Relaxed point defects in SrTiO3 (Pm-3m)

Each is one defect in a periodic cell, named by the atoms that it adds and removes. Nearby atoms may have rearranged, and its site needn't be the most stable one. Unless it was free, the lattice is the bulk crystal's, which may come from another functional.

One interstitial Cl atom (ClO36Sr12Ti12, charge -1), loosely relaxed in r2SCAN:
61
Lattice="3.907 7.814 3.907 3.907 3.907 -7.814 -3.907 7.814 -3.907" pbc="T T T"
Ti 1.912 9.776 -9.63
O 1.952 11.744 -9.508
Ti 1.967 13.701 -9.464
O 2.039 5.936 -7.776
O 2.201 9.698 -7.816
Sr -0.087 11.897 -7.847
Sr 3.8 7.911 -7.732
Sr 3.877 11.682 -7.678
O 1.963 13.847 -7.673
Sr 3.92 15.612 -7.714
O 0.032 9.705 -7.027
Ti -1.592 9.743 -6.086
O 5.819 7.796 -5.892
O 1.753 11.696 -5.932
O 5.755 15.614 -5.916
O 3.876 17.594 -5.871
Ti 1.94 5.825 -5.834
O 1.817 7.831 -5.772
Ti 1.591 9.747 -5.835
Ti 5.703 9.733 -5.805
O 3.859 9.759 -5.793
O 3.819 13.547 -5.759
O 5.808 11.675 -5.722
Ti 1.911 13.612 -5.719
O 3.844 5.954 -5.614
O 1.972 15.615 -5.618
O -0.068 9.744 -4.835
Sr 3.946 15.34 -3.955
O 1.859 5.78 -3.866
O -1.98 6.04 -3.87
Cl -2.431 9.542 -3.9
O 5.772 9.608 -3.851
Sr 7.549 11.453 -3.88
Sr 3.853 11.659 -3.852
Sr 0.002 7.647 -3.757
Sr 3.767 7.865 -3.846
O 2.09 9.865 -3.806
O 1.882 13.5 -3.845
Sr -0.047 11.833 -3.729
O 2.032 15.638 -2.191
O 5.825 11.726 -2.067
O -0.019 5.737 -1.974
O 1.822 7.792 -1.964
O 2.089 3.875 -1.87
Ti 1.921 5.809 -1.9
O 3.857 5.971 -1.92
O 3.846 9.695 -1.878
Ti 5.817 9.689 -1.873
O -0.084 9.81 -1.921
Ti 1.92 9.751 -1.938
O 3.871 13.615 -1.947
O -0.023 13.697 -1.873
Ti 1.916 13.689 -1.852
O 1.908 11.718 -1.75
O 5.637 10.009 -0.066
O 1.896 5.897 0.05
O 1.798 9.648 0.042
Sr 3.857 7.824 0.058
Sr 3.857 11.713 0.052
O 3.829 9.758 1.789
Ti 2.033 9.741 1.952

One interstitial Cl atom (ClO36Sr12Ti12, charge +1), loosely relaxed in r2SCAN:
61
Lattice="3.907 7.814 3.907 3.907 3.907 -7.814 -3.907 7.814 -3.907" pbc="T T T"
O 0.025 9.838 -9.788
O 1.982 7.822 -9.712
Ti 1.942 13.583 -9.731
Ti 1.964 9.768 -9.603
O 1.965 11.793 -9.235
Sr 3.847 15.642 -7.859
O 1.855 5.947 -7.802
Sr 0.033 7.821 -7.846
Sr 3.89 7.79 -7.783
O 1.945 9.594 -7.781
Sr -0.054 11.757 -7.771
O 1.914 13.967 -7.806
O 2.002 11.745 -6.05
O 3.901 5.848 -5.907
Ti -1.965 9.683 -5.919
Ti 1.98 9.841 -5.858
O 3.922 9.763 -5.902
O 0.015 13.642 -5.851
Ti 1.945 13.721 -5.931
O 3.893 13.747 -5.927
Ti 5.825 13.743 -5.882
Ti 1.914 5.907 -5.839
O -0.042 5.96 -5.806
O 2.018 7.826 -5.773
O 0.016 9.797 -5.824
O 5.784 11.754 -5.836
O 1.943 15.674 -5.695
O 1.987 13.497 -3.967
O 1.982 2.203 -3.919
Sr 0.067 3.919 -3.889
O 1.968 5.793 -3.887
Cl -1.961 7.111 -3.904
Sr 3.935 7.859 -3.905
Sr 0.465 7.978 -3.868
O -1.945 9.29 -3.905
O 5.846 9.686 -3.927
O 2.03 9.885 -3.939
Sr -0.008 11.712 -3.925
Sr 3.885 11.721 -3.942
Sr 7.32 11.86 -3.924
O 1.946 15.688 -2.474
Ti 1.945 13.678 -2.146
O -0.013 5.941 -1.963
O 2.04 7.846 -1.996
O 0.022 9.764 -1.966
O 1.963 11.728 -2.025
O 5.765 11.764 -2.033
O 0.022 13.731 -1.958
O -0.008 1.944 -1.925
Ti 1.962 5.833 -1.918
Ti 1.993 9.84 -1.918
O 3.926 9.799 -1.931
Ti 5.862 9.786 -1.923
O 1.918 3.902 -1.758
O 1.969 5.989 -0.01
Sr 0.09 7.848 0.021
Sr 3.836 7.842 -0.038
O 1.972 9.818 -0.004
O 1.947 13.232 0
O 1.983 3.902 1.753
Ti 1.943 5.83 1.92

One interstitial Cl atom (ClO36Sr12Ti12, atomic moments summing to 0.9 μB), loosely relaxed in r2SCAN:
61
Lattice="3.907 7.814 3.907 3.907 3.907 -7.814 -3.907 7.814 -3.907" pbc="T T T"
O -0.038 9.773 -9.704
Ti 1.913 9.787 -9.634
O 1.953 11.739 -9.475
Ti 1.961 13.703 -9.446
O 2.042 5.935 -7.78
Sr 3.824 7.876 -7.757
O 2.186 9.667 -7.8
Sr -0.081 11.886 -7.832
Sr 3.887 11.689 -7.69
O 1.979 13.862 -7.662
Sr 3.933 15.617 -7.713
O 0.028 9.717 -6.874
Ti -1.784 9.749 -6.112
O 5.817 7.794 -5.9
O 1.795 11.697 -5.935
O 5.773 15.613 -5.916
Ti 1.948 5.823 -5.838
O 1.845 7.832 -5.755
Ti 1.742 9.744 -5.822
Ti 5.735 9.728 -5.825
O 3.858 9.762 -5.786
O 3.836 13.57 -5.755
O 5.812 11.677 -5.724
Ti 1.925 13.613 -5.711
O 3.852 5.933 -5.605
O 1.954 15.621 -5.607
O -0.081 9.731 -4.968
O 1.863 5.769 -3.863
O -2.005 6.039 -3.864
Cl -2.393 9.516 -3.877
Sr 7.557 11.463 -3.87
Sr 3.95 15.362 -3.943
Sr 0.005 7.637 -3.775
Sr 3.784 7.849 -3.844
O 5.789 9.608 -3.848
O 2.065 9.867 -3.828
Sr 3.854 11.677 -3.845
Sr -0.042 11.829 -3.752
O 1.887 13.496 -3.843
O 1.988 15.644 -2.207
O 5.815 11.727 -2.067
O -0.025 5.763 -1.967
O 1.841 7.796 -1.975
O -0.083 9.803 -1.954
Ti 1.919 5.818 -1.912
O 3.857 5.932 -1.92
O 3.841 9.701 -1.894
Ti 5.802 9.682 -1.906
Ti 1.908 9.758 -1.93
O 3.868 13.645 -1.935
O -0.033 13.687 -1.882
Ti 1.915 13.692 -1.862
O 2.032 3.869 -1.848
O 1.904 11.723 -1.761
O 5.637 10.033 -0.068
O 1.886 5.903 0.049
Sr 3.834 7.794 0.036
O 1.81 9.652 0.034
Sr 3.83 11.737 0.029
O 3.846 9.758 1.783
Ti 2.02 9.745 1.958
